Relaxed structures from a DFT study of gaseous GeClBr3; name: tribromochlorogermane

They can include metastable forms and fragments. An ion may have rearranged or come apart. Learned potentials proposed many of the starting structures.

The neutral form of GeClBr3 (3 Br, 1 Cl and 1 Ge atoms, singlet), relaxed in ωB97X-D3(BJ):
5
pbc="F F F"
Ge 0.005 -0.02 0.001
Cl 0.513 -2.071 0.113
Br 0.099 0.645 -2.157
Br 1.472 1.17 1.241
Br -2.088 0.276 0.802

The cation of GeClBr3 (3 Br, 1 Cl and 1 Ge atoms, charge +1, doublet), relaxed in ωB97X-D3(BJ):
5
pbc="F F F"
Ge -0.162 -0.221 0.097
Cl 0.567 -2.151 0.197
Br 0.46 0.867 -1.864
Br 1.376 1.357 0.844
Br -2.241 0.148 0.727

The anion of GeClBr3 (3 Br, 1 Cl and 1 Ge atoms, charge -1, doublet), relaxed in ωB97X-D3(BJ):
5
pbc="F F F"
Ge -0.194 0.1 -0.121
Cl 0.468 -2 0.078
Br 0.477 0.576 -2.49
Br 1.461 1.232 1.162
Br -2.212 0.093 1.37
